Relaxed crystal structures

Tc2MnPd3 (P-62m), relaxed in r2SCAN:
{"group": "P-62m", "cell": {"a": 4.742, "c": 4.442}, "sites": [["Mn", "1a", 0, 0, 0], ["Tc", "2c", "1/3", "2/3", 0], ["Pd", "3g", 0.3314, 0, 0.5]]}

Mn2NiPd5 (Cmmm), relaxed in r2SCAN:
{"group": "Cmmm", "cell": {"a": 7.847, "b": 7.552, "c": 3.872}, "sites": [["Pd", "2a", 0, 0, 0], ["Ni", "2b", 0.5, 0, 0], ["Pd", "4e", 0.25, 0.25, 0], ["Mn", "4h", 0.2459, 0, 0.5], ["Pd", "4j", 0, 0.2657, 0.5]]}

Mn2Pd6B (Fm-3m), relaxed in r2SCAN:
{"group": "Fm-3m", "cell": {"a": 8.019}, "sites": [["B", "4a", 0, 0, 0], ["Mn", "8c", 0.25, 0.25, 0.25], ["Pd", "24e", 0.2561, 0, 0]]}
